Relaxed structures: R-3m CdCN2(01-12) on F-43m ZnS(100)

3 cells of CdCN2(01-12) on 4 of ZnS(100), with [01-1-1] along [001]; the film is strained by +1.9% and +1.3% in the plane and −1.7% along its normal. The learned potential PET-MAD placed the film on the substrate, for up to three pairs of terminations. DFT then relaxed up to 6 Å on each side of the interface, with the rest of the substrate held and the rest of the film rigid, and the same atoms of each slab alone.

The interface (21 C, 21 Cd, 42 N, 28 S and 28 Zn atoms), relaxed in r2SCAN+rVV10:
140
Lattice="3.7975 3.7975 0 -7.595 7.595 0 0 0 50.4" pbc="T T F"
Zn 1.893 1.901 7.12
Zn -1.904 5.698 7.12
S -0.215 1.901 7.321
S -4.012 5.699 7.321
S 0.205 5.699 7.317
S -3.593 9.496 7.317
Zn -0.002 0.001 8.707
Zn -3.799 3.799 8.707
Zn -0.002 3.801 8.707
Zn -3.8 7.598 8.707
S -1.901 3.815 10.059
S 1.896 3.783 10.058
S -5.698 7.613 10.059
S -1.901 7.58 10.058
Zn -1.898 1.899 11.398
Zn 1.899 1.901 11.419
Zn -5.696 5.696 11.398
Zn -1.898 5.698 11.419
S 0 1.899 12.741
S -3.798 5.696 12.741
S 0 5.696 12.741
S -3.798 9.494 12.741
Zn 0 0 14.084
Zn -3.798 3.798 14.084
Zn 0 3.798 14.084
Zn -3.798 7.595 14.084
S -1.899 3.797 15.426
S 1.899 3.797 15.426
S -5.696 7.595 15.426
S -1.899 7.595 15.426
Zn -1.899 1.899 16.769
Zn 1.899 1.899 16.769
Zn -5.696 5.696 16.769
Zn -1.899 5.696 16.769
S 0 1.899 18.112
S -3.798 5.696 18.112
S 0 5.696 18.112
S -3.798 9.494 18.112
Zn 0.038 3.796 19.442
Zn -3.842 7.6 19.449
Zn -0.005 7.594 19.447
Zn -7.582 7.592 19.483
S -1.873 3.791 20.735
S -1.932 7.608 20.75
S 1.903 3.75 20.828
S -5.692 7.61 20.863
Zn -1.892 5.696 22.057
Zn 1.89 5.693 22.088
Zn -1.919 9.459 22.151
Zn -5.678 9.494 22.284
S -0.003 5.989 23.369
S -3.759 5.431 23.491
S -0.097 1.811 23.593
S -3.734 9.623 23.595
Zn -0.267 3.948 24.056
Zn -3.649 7.517 24.155
N -0.882 4.258 26.035
Cd -3.18 4.582 26.243
N -3.376 7.084 26.165
N 1.689 1.756 26.361
Cd -0.64 1.917 26.419
C -0.088 5.122 26.453
C -2.501 7.87 26.512
C 2.51 2.605 26.615
Cd -5.759 7.13 26.611
N 0.716 5.966 26.808
N -1.611 8.658 26.827
N 3.342 3.485 26.901
N -2.975 4.731 28.676
N -0.541 2.204 28.788
N -5.544 7.229 28.922
C -2.18 5.546 29.137
C 0.287 3.011 29.204
Cd 3.478 3.655 29.227
Cd 0.961 6.19 29.178
Cd -1.503 8.707 29.221
C -4.708 8.06 29.268
N 1.117 3.819 29.618
N -1.38 6.365 29.596
N -3.872 8.891 29.615
N 3.659 3.846 31.511
N 1.128 6.378 31.511
N -1.404 8.909 31.511
C 0.708 0.82 31.963
C -1.823 3.352 31.963
Cd 1.342 3.986 31.963
C -4.355 5.884 31.963
Cd -1.189 6.518 31.963
Cd -3.721 9.05 31.963
N 1.553 1.594 32.415
N -0.979 4.126 32.415
N -3.511 6.657 32.415
N 1.541 4.259 34.285
N -0.991 6.791 34.285
N -3.522 9.323 34.285
Cd 1.756 1.868 34.737
Cd -0.776 4.4 34.737
C 2.387 5.031 34.738
Cd -3.308 6.931 34.737
C -0.144 7.563 34.738
C -2.676 10.095 34.738
N -0.566 2.007 35.189
N -3.097 4.539 35.189
N -5.629 7.071 35.189
N 1.954 2.141 37.059
N -0.577 4.673 37.059
N -3.109 7.205 37.059
Cd -0.363 2.281 37.511
C 2.801 2.913 37.512
Cd -2.894 4.813 37.511
C 0.269 5.444 37.512
Cd -5.426 7.345 37.511
C -2.262 7.976 37.512
N 3.645 3.686 37.963
N 1.114 6.218 37.963
N -1.418 8.75 37.963
N -0.182 2.433 39.865
N -2.713 4.965 39.865
N -5.245 7.497 39.865
C 0.651 3.262 40.225
C -1.88 5.793 40.225
C -4.412 8.325 40.225
Cd 0.022 0.102 40.302
Cd -2.51 2.633 40.302
Cd -5.042 5.165 40.302
N 1.482 4.088 40.582
N -1.05 6.62 40.582
N -3.581 9.152 40.582
N 0.105 0.185 42.732
N -2.426 2.717 42.732
N -4.958 5.248 42.732
Cd 1.548 4.16 42.932
Cd -0.984 6.691 42.932
Cd -3.515 9.223 42.932
C 0.962 1.043 43.014
C -1.57 3.574 43.014
C -4.102 6.106 43.014
N 1.804 1.885 43.263
N -0.728 4.417 43.263
N -3.26 6.949 43.263

The strained slab of R-3m CdCN2(01-12) alone (21 C, 21 Cd and 42 N atoms), relaxed in r2SCAN+rVV10:
84
Lattice="3.7975 3.7975 0 -7.595 7.595 0 0 0 30.24" pbc="T T F"
N 1.702 1.84 6.583
N -0.83 4.372 6.583
N -3.361 6.904 6.583
C 2.543 2.681 6.849
C 0.011 5.213 6.849
C -2.52 7.745 6.849
Cd -0.571 2.099 6.937
Cd -3.103 4.631 6.937
Cd -5.634 7.162 6.937
N 3.399 3.536 7.144
N 0.867 6.068 7.144
N -1.665 8.6 7.144
N -0.498 2.175 9.26
N -3.029 4.706 9.26
N -5.561 7.238 9.26
C 0.331 3.001 9.627
Cd 3.494 3.631 9.565
C -2.2 5.533 9.627
Cd 0.962 6.162 9.565
C -4.732 8.065 9.627
Cd -1.569 8.694 9.565
N 1.163 3.83 9.99
N -1.368 6.362 9.99
N -3.9 8.893 9.99
N 3.657 3.837 11.894
N 1.126 6.369 11.894
N -1.406 8.9 11.894
C 0.706 0.811 12.346
C -1.825 3.343 12.346
Cd 1.34 3.977 12.345
C -4.357 5.874 12.346
Cd -1.191 6.509 12.345
Cd -3.723 9.041 12.345
N 1.551 1.585 12.798
N -0.981 4.116 12.798
N -3.513 6.648 12.798
N 1.539 4.25 14.668
N -0.993 6.782 14.668
N -3.524 9.314 14.668
Cd 1.754 1.859 15.12
Cd -0.778 4.391 15.12
C 2.386 5.022 15.12
Cd -3.31 6.922 15.12
C -0.146 7.554 15.12
C -2.678 10.085 15.12
N -0.567 1.998 15.572
N -3.099 4.53 15.572
N -5.631 7.062 15.572
N 1.952 2.132 17.442
N -0.579 4.664 17.442
N -3.111 7.195 17.442
Cd -0.365 2.272 17.894
C 2.799 2.904 17.894
Cd -2.896 4.804 17.894
C 0.267 5.435 17.894
Cd -5.428 7.336 17.894
C -2.264 7.967 17.894
N 3.643 3.677 18.346
N 1.112 6.209 18.346
N -1.42 8.741 18.346
N -0.184 2.424 20.247
N -2.715 4.956 20.247
N -5.247 7.487 20.247
C 0.649 3.252 20.608
C -1.882 5.784 20.608
C -4.414 8.316 20.608
Cd 0.02 0.092 20.685
Cd -2.512 2.624 20.685
Cd -5.043 5.156 20.685
N 1.48 4.079 20.965
N -1.052 6.611 20.965
N -3.583 9.143 20.965
N 0.104 0.176 23.115
N -2.428 2.707 23.115
N -4.96 5.239 23.115
Cd 1.546 4.151 23.315
Cd -0.986 6.682 23.315
Cd -3.517 9.214 23.315
C 0.96 1.034 23.397
C -1.572 3.565 23.397
C -4.104 6.097 23.397
N 1.802 1.876 23.646
N -0.73 4.408 23.646
N -3.262 6.939 23.646

The interface (21 C, 21 Cd, 42 N, 28 S and 28 Zn atoms), relaxed in r2SCAN+rVV10:
140
Lattice="3.7975 3.7975 0 -7.595 7.595 0 0 0 51.84" pbc="T T F"
S -0.005 1.899 6.662
S -3.802 5.696 6.662
Zn -0.004 0.452 8.271
Zn -0.002 3.349 8.27
Zn -3.801 4.25 8.271
Zn -3.8 7.146 8.27
S -1.902 3.8 9.533
S 1.893 3.801 9.535
S -5.699 7.598 9.533
S -1.905 7.598 9.535
Zn -1.876 5.699 10.887
Zn 1.87 5.699 10.889
Zn -5.673 9.497 10.887
Zn -1.927 9.497 10.889
S -0.003 1.899 12.215
S -3.8 5.696 12.215
S -0.003 5.697 12.244
S -3.8 9.494 12.244
Zn 0 0 13.57
Zn -3.798 3.798 13.57
Zn 0 3.798 13.57
Zn -3.798 7.595 13.57
S -1.899 3.797 14.913
S 1.899 3.797 14.913
S -5.696 7.595 14.913
S -1.899 7.595 14.913
Zn -1.899 1.899 16.256
Zn 1.899 1.899 16.256
Zn -5.696 5.696 16.256
Zn -1.899 5.696 16.256
S 0 1.899 17.598
S -3.798 5.696 17.598
S 0 5.696 17.598
S -3.798 9.494 17.598
Zn 0 0 18.941
Zn -3.798 3.798 18.941
Zn 0 3.798 18.941
Zn -3.798 7.595 18.941
S -1.89 3.762 20.295
S 1.9 3.797 20.293
S -5.705 7.604 20.299
S -1.898 7.604 20.266
Zn -1.883 5.702 21.579
Zn -1.914 9.477 21.63
Zn 1.88 1.919 21.651
Zn 1.928 5.656 21.676
S -3.775 5.723 22.915
S -0.015 5.715 22.975
S -3.812 9.513 23
S 0.017 1.92 23.078
Zn -3.436 3.865 24.216
Zn -0.492 3.898 24.299
Zn -7.117 7.615 24.312
Zn -4.149 7.622 24.257
S -2.008 3.696 25.84
S -5.6 7.109 25.79
N -2.285 7.444 27.877
N -4.833 10.013 28.001
N 0.268 4.871 28.057
C -1.451 8.262 28.248
Cd -2.039 5.154 28.335
Cd -4.574 7.704 28.344
C 1.1 5.689 28.42
C -4.015 10.844 28.366
Cd 0.495 2.622 28.49
N -4.406 5.294 28.629
N -6.971 7.884 28.733
N -1.862 2.734 28.78
N -1.943 5.276 30.677
N -4.446 7.777 30.672
N 0.609 2.719 30.796
Cd -4.279 5.436 31.037
Cd -1.751 2.925 31.095
C -1.125 6.092 31.094
Cd -6.799 7.966 31.082
C -3.629 8.597 31.086
C 1.436 3.547 31.165
N 2.263 4.378 31.532
N -0.304 6.908 31.507
N -2.812 9.42 31.497
N -1.531 3.081 33.395
N -4.063 5.613 33.395
N -6.594 8.144 33.395
C -0.759 3.927 33.847
Cd 2.407 4.561 33.847
C -3.291 6.459 33.847
Cd -0.125 7.093 33.847
C -5.823 8.991 33.847
Cd -2.656 9.625 33.847
N 0.014 4.772 34.299
N -2.517 7.303 34.299
N -5.049 9.835 34.299
N 2.68 4.76 36.169
N 0.148 7.292 36.169
N -2.383 9.823 36.169
C -0.346 1.809 36.621
C -2.878 4.341 36.621
Cd 0.289 4.975 36.621
C -5.409 6.872 36.621
Cd -2.243 7.506 36.621
Cd -4.775 10.038 36.621
N 0.428 2.654 37.073
N -2.104 5.185 37.073
N -4.636 7.717 37.073
N 0.562 5.173 38.943
N -1.97 7.705 38.943
N -4.502 10.237 38.943
Cd 0.702 2.856 39.395
Cd -1.83 5.388 39.395
C 1.333 6.02 39.396
Cd -4.361 7.92 39.395
C -1.198 8.552 39.396
C -3.73 11.083 39.396
N -1.691 3.067 39.847
N -4.222 5.598 39.847
N -6.754 8.13 39.847
N 0.854 3.037 41.749
N -1.678 5.569 41.749
N -4.21 8.101 41.749
C 1.682 3.87 42.109
C -0.85 6.402 42.109
C -3.381 8.934 42.109
Cd -1.478 3.241 42.186
Cd -4.01 5.772 42.186
Cd -6.541 8.304 42.186
N 2.509 4.701 42.466
N -0.023 7.233 42.466
N -2.555 9.764 42.466
N -1.395 3.325 44.616
N -3.926 5.856 44.616
N -6.458 8.388 44.616
Cd 2.58 4.767 44.816
Cd 0.049 7.299 44.816
Cd -2.483 9.83 44.816
C -0.537 4.181 44.898
C -3.068 6.712 44.898
C -5.6 9.244 44.898
N 0.306 5.023 45.147
N -2.226 7.554 45.147
N -4.758 10.086 45.147
